Relaxed structures: P42/mnm RuO2(100) on Fm-3m CaF2(110)

3 cells of RuO2(100) on 2 of CaF2(110), with [01-1] along [001]; the film is strained by +0.7% and −0.8% in the plane and +0.2% along its normal. The learned potential PET-MAD placed the film on the substrate, for up to three pairs of terminations. DFT then relaxed up to 6 Å on each side of the interface, with the rest of the substrate held and the rest of the film rigid, and the same atoms of each slab alone.

The interface (20 Ca, 40 F, 36 O and 18 Ru atoms), relaxed in r2SCAN+rVV10:
114
Lattice="0 5.4269 0 -7.6747 0 0 0 0 46.08" pbc="T T F"
F -7.672 1.426 6.784
F -3.835 1.426 6.784
F -7.671 4 6.792
F -3.834 4 6.792
Ca -5.753 2.713 6.972
Ca -1.916 2.713 6.972
Ca -7.673 0 8.643
Ca -3.836 0 8.643
F -5.754 1.349 8.746
F -1.917 1.349 8.746
F -5.754 4.078 8.748
F -1.916 4.078 8.748
F -7.673 1.355 10.63
F -3.836 1.355 10.63
F -7.674 4.071 10.631
F -3.836 4.071 10.631
Ca -5.755 2.713 10.665
Ca -1.918 2.713 10.665
Ca -3.837 0 12.559
Ca 0 0 12.559
F -5.756 1.357 12.559
F -1.919 1.357 12.559
F -5.756 4.07 12.559
F -1.919 4.07 12.559
F -3.837 1.357 14.478
F 0 1.357 14.478
Ca -5.756 2.713 14.478
Ca -1.919 2.713 14.478
F -3.837 4.07 14.478
F 0 4.07 14.478
Ca -3.837 0 16.397
Ca 0 0 16.397
F -5.756 1.357 16.397
F -1.919 1.357 16.397
F -5.756 4.07 16.397
F -1.919 4.07 16.397
F -3.837 1.357 18.316
F 0 1.357 18.316
Ca -5.756 2.713 18.316
Ca -1.919 2.713 18.316
F -3.837 4.07 18.316
F 0 4.07 18.316
F -5.766 1.383 20.184
F -5.758 4.112 20.222
F -1.928 4.076 20.183
Ca -3.832 5.424 20.245
Ca -0.011 5.419 20.242
F -1.913 1.348 20.326
Ca -5.754 2.778 22.056
F -3.754 3.966 22.082
F -0.11 3.956 22.066
Ca -1.94 2.606 22.248
F -7.424 1.261 22.307
F -4.075 1.261 22.264
F -1.925 1 23.746
F -5.803 4.24 23.775
Ca -0.118 5.2 24.036
Ca -3.76 5.185 24.067
F -1.906 3.863 24.227
F -4.595 1.103 25.615
O -4.312 3.939 26.142
O -7.067 0.215 26.185
O -1.838 2.046 26.29
Ru -2.768 3.468 27.114
Ru -5.308 5.354 27.094
Ru -0.228 1.652 27.204
O -6.068 1.567 27.958
O -0.955 3.368 27.979
O -3.496 5.174 27.951
O -0.957 0.617 28.55
O -3.516 2.442 28.511
O -6.064 4.27 28.47
Ru -5.288 2.663 29.35
Ru -2.749 0.821 29.364
Ru -0.156 4.445 29.365
O -4.522 1.033 30.221
O -7.064 2.832 30.22
O -1.955 4.641 30.229
O -7.068 0.118 30.75
O -1.964 1.926 30.745
O -4.514 3.746 30.743
Ru -0.183 1.725 31.609
Ru -2.74 3.535 31.61
Ru -5.299 5.347 31.61
O -6.082 1.528 32.472
O -0.965 3.337 32.472
O -3.524 5.146 32.472
O -0.968 0.624 32.972
O -3.526 2.433 32.972
O -6.084 4.242 32.972
Ru -2.736 0.824 33.843
Ru -5.295 2.633 33.843
Ru -0.178 4.442 33.843
O -4.512 1.028 34.702
O -7.07 2.837 34.702
O -1.953 4.646 34.702
O -7.071 0.126 35.226
O -1.954 1.935 35.226
O -4.513 3.744 35.226
Ru -0.176 1.737 36.09
Ru -2.734 3.546 36.09
Ru -5.292 5.354 36.09
O -6.074 1.536 36.952
O -0.958 3.345 36.952
O -3.516 5.154 36.952
O -0.941 0.651 37.494
O -3.499 2.46 37.494
O -6.057 4.269 37.494
Ru -2.78 0.766 38.337
Ru -5.339 2.575 38.337
Ru -0.222 4.384 38.337
O -4.395 1.199 39.25
O -6.953 3.008 39.25
O -1.837 4.817 39.25

The strained slab of P42/mnm RuO2(100) alone (36 O and 18 Ru atoms), relaxed in r2SCAN+rVV10:
54
Lattice="0 5.4269 0 -7.6747 0 0 0 0 26.88" pbc="T T F"
O -6.954 0.334 6.907
O -1.838 2.143 6.907
O -4.396 3.952 6.907
Ru -0.236 1.695 7.837
Ru -2.795 3.504 7.837
Ru -5.353 5.313 7.837
O -6.07 1.585 8.678
O -0.954 3.394 8.678
O -3.512 5.203 8.678
O -0.972 0.656 9.225
O -3.53 2.465 9.225
O -6.088 4.274 9.225
Ru -2.749 0.856 10.078
Ru -5.307 2.664 10.078
Ru -0.19 4.473 10.078
O -4.53 1.048 10.941
O -7.089 2.857 10.941
O -1.972 4.666 10.941
O -7.091 0.138 11.464
O -1.974 1.947 11.464
O -4.533 3.756 11.464
Ru -0.2 1.744 12.327
Ru -2.758 3.553 12.327
Ru -5.316 5.362 12.327
O -6.098 1.546 13.187
O -0.982 3.355 13.187
O -3.54 5.164 13.187
O -0.984 0.642 13.688
O -3.542 2.451 13.688
O -6.1 4.26 13.688
Ru -2.752 0.842 14.559
Ru -5.311 2.651 14.559
Ru -0.194 4.46 14.559
O -4.528 1.046 15.417
O -7.086 2.855 15.417
O -1.97 4.664 15.417
O -7.087 0.144 15.941
O -1.97 1.953 15.941
O -4.529 3.762 15.941
Ru -0.192 1.755 16.805
Ru -2.75 3.564 16.805
Ru -5.308 5.373 16.805
O -6.09 1.554 17.667
O -0.974 3.363 17.667
O -3.532 5.172 17.667
O -0.957 0.669 18.209
O -3.515 2.478 18.209
O -6.073 4.287 18.209
Ru -2.797 0.784 19.053
Ru -5.355 2.593 19.053
Ru -0.238 4.402 19.053
O -4.411 1.217 19.966
O -6.969 3.026 19.966
O -1.853 4.835 19.966
